Relaxed structures: Fm-3m Co(110) on Pm-3m LaPd3(110)

3 cells of Co(110) on 1 of LaPd3(110), with [1-1-2] along [001]; the film is strained by −2.5% and −2.5% in the plane and +2.7% along its normal. The learned potential PET-MAD placed the film on the substrate, for up to three pairs of terminations. DFT then relaxed up to 6 Å on each side of the interface, with the rest of the substrate held and the rest of the film rigid, and the same atoms of each slab alone.

The interface (Co30La4Pd12), relaxed in r2SCAN+rVV10:
46
Lattice="4.1837 0 0 0 5.9167 0 0 0 38.4" pbc="T T F"
Pd 2.09 0.977 7.298
La 0.005 2.943 8.213
Pd 4.183 5.822 8.571
Pd 2.093 4.38 9.83
Pd 2.094 1.546 9.933
Pd 0.002 2.982 11.292
La 0.001 5.916 11.377
Pd 2.092 1.479 12.823
Pd 2.092 4.438 12.823
La 0.002 2.962 14.183
Pd 4.183 0.004 14.376
Pd 2.098 1.456 15.776
Pd 2.086 4.5 15.776
Pd 4.173 3.025 16.926
La 0.028 0.03 17.46
Pd 2.08 2.761 18.35
Co 4.166 2.835 19.698
Co 2.702 0.841 19.848
Co 1.472 4.786 19.808
Co 0.644 0.863 20.934
Co 3.528 4.791 20.933
Co 2.082 2.829 20.998
Co 4.176 2.83 22.215
Co 1.404 4.804 22.243
Co 2.768 0.861 22.259
Co 0.683 0.861 23.48
Co 2.085 2.834 23.489
Co 3.489 4.802 23.482
Co 4.178 2.834 24.747
Co 2.78 0.862 24.755
Co 1.393 4.807 24.752
Co 0.691 0.862 26.003
Co 2.086 2.834 26.003
Co 3.481 4.807 26.003
Co 2.783 0.862 27.274
Co 4.178 2.834 27.274
Co 1.389 4.807 27.274
Co 0.691 0.862 28.546
Co 2.086 2.834 28.546
Co 3.481 4.807 28.546
Co 2.783 0.862 29.818
Co 4.178 2.834 29.818
Co 1.389 4.807 29.818
Co 0.691 0.862 31.09
Co 2.086 2.834 31.09
Co 3.481 4.807 31.09

The strained slab of Fm-3m Co(110) alone (Co30), relaxed in r2SCAN+rVV10:
30
Lattice="4.1837 0 0 0 5.9167 0 0 0 25.6" pbc="T T F"
Co 2.782 0.862 7.249
Co 4.176 2.834 7.249
Co 1.387 4.806 7.249
Co 0.689 0.861 8.363
Co 2.084 2.833 8.363
Co 3.478 4.805 8.363
Co 2.781 0.861 9.644
Co 4.176 2.833 9.644
Co 1.387 4.806 9.644
Co 0.69 0.861 10.907
Co 2.084 2.833 10.907
Co 3.479 4.806 10.907
Co 2.781 0.861 12.18
Co 4.176 2.834 12.18
Co 1.387 4.806 12.18
Co 0.69 0.861 13.436
Co 2.084 2.834 13.436
Co 3.479 4.806 13.436
Co 2.781 0.861 14.708
Co 4.176 2.834 14.708
Co 1.387 4.806 14.708
Co 0.69 0.861 15.979
Co 2.084 2.834 15.979
Co 3.479 4.806 15.979
Co 2.781 0.861 17.251
Co 4.176 2.834 17.251
Co 1.387 4.806 17.251
Co 0.69 0.861 18.523
Co 2.084 2.834 18.523
Co 3.479 4.806 18.523

The interface (Co30La4Pd12), relaxed in r2SCAN+rVV10:
46
Lattice="4.1837 0 0 0 5.9167 0 0 0 38.4" pbc="T T F"
La 0.005 0.014 7.577
Pd 0.001 2.962 7.802
Pd 2.094 1.433 9.005
Pd 2.096 4.492 9.005
Pd 0.004 0.005 10.484
La 4.181 2.961 10.6
Pd 2.092 1.474 12.037
Pd 2.09 4.446 12.033
La 0.004 0 13.478
Pd 0.006 2.957 13.54
Pd 2.114 1.496 14.998
Pd 2.091 4.412 14.989
Pd 0.009 5.908 16.33
La 0.026 2.96 16.572
Pd 1.752 4.687 17.849
Pd 2.504 1.254 17.87
Co 0.635 1.027 19.433
Co 3.62 4.937 19.42
Co 2.128 2.983 19.591
Co 2.817 0.991 20.614
Co 1.44 4.975 20.61
Co 0.036 2.984 20.677
Co 0.73 1.01 21.909
Co 3.529 4.956 21.906
Co 2.129 2.983 21.958
Co 2.828 1.006 23.17
Co 0.038 2.984 23.181
Co 1.433 4.96 23.169
Co 0.737 1.011 24.439
Co 2.13 2.983 24.45
Co 3.524 4.956 24.439
Co 2.828 1.011 25.69
Co 0.038 2.983 25.69
Co 1.433 4.956 25.69
Co 0.736 1.011 26.962
Co 2.13 2.983 26.962
Co 3.525 4.956 26.962
Co 2.828 1.011 28.234
Co 0.038 2.983 28.234
Co 1.433 4.956 28.234
Co 0.736 1.011 29.506
Co 2.13 2.983 29.506
Co 3.525 4.956 29.506
Co 2.828 1.011 30.778
Co 0.038 2.983 30.778
Co 1.433 4.956 30.778

The interface (Co30La4Pd12), relaxed in r2SCAN+rVV10:
46
Lattice="4.1837 0 0 0 5.9167 0 0 0 38.4" pbc="T T F"
Pd 2.095 1.39 7.45
Pd 2.094 4.548 7.452
La 0.001 2.969 8.504
Pd 0.004 0.011 8.694
Pd 2.094 1.533 10.208
Pd 2.094 4.392 10.207
La 0 0.003 11.567
Pd 0.002 2.963 11.619
Pd 2.093 1.461 13.085
Pd 2.093 4.461 13.085
La 0.001 2.961 14.456
Pd 0.001 0.003 14.567
Pd 2.1 1.492 16.017
Pd 2.087 4.431 16.016
Pd 0.009 2.963 17.399
La 4.181 0.004 17.466
Co 3.386 2.042 19.604
Co 0.821 3.916 19.6
Co 2.099 0.024 19.724
Co 0.009 0.023 20.77
Co 1.359 1.994 20.804
Co 2.847 3.97 20.8
Co 2.103 0.024 22.113
Co 3.477 1.996 22.076
Co 0.729 3.969 22.074
Co 0.011 0.024 23.323
Co 1.399 1.999 23.337
Co 2.808 3.966 23.336
Co 2.103 0.025 24.602
Co 3.495 1.997 24.594
Co 0.711 3.969 24.594
Co 0.011 0.025 25.849
Co 1.406 1.997 25.849
Co 2.8 3.969 25.849
Co 2.103 0.025 27.12
Co 3.498 1.997 27.12
Co 0.709 3.969 27.12
Co 0.011 0.025 28.392
Co 1.406 1.997 28.392
Co 2.8 3.969 28.392
Co 2.103 0.025 29.664
Co 3.498 1.997 29.664
Co 0.709 3.969 29.664
Co 0.011 0.025 30.936
Co 1.406 1.997 30.936
Co 2.8 3.969 30.936
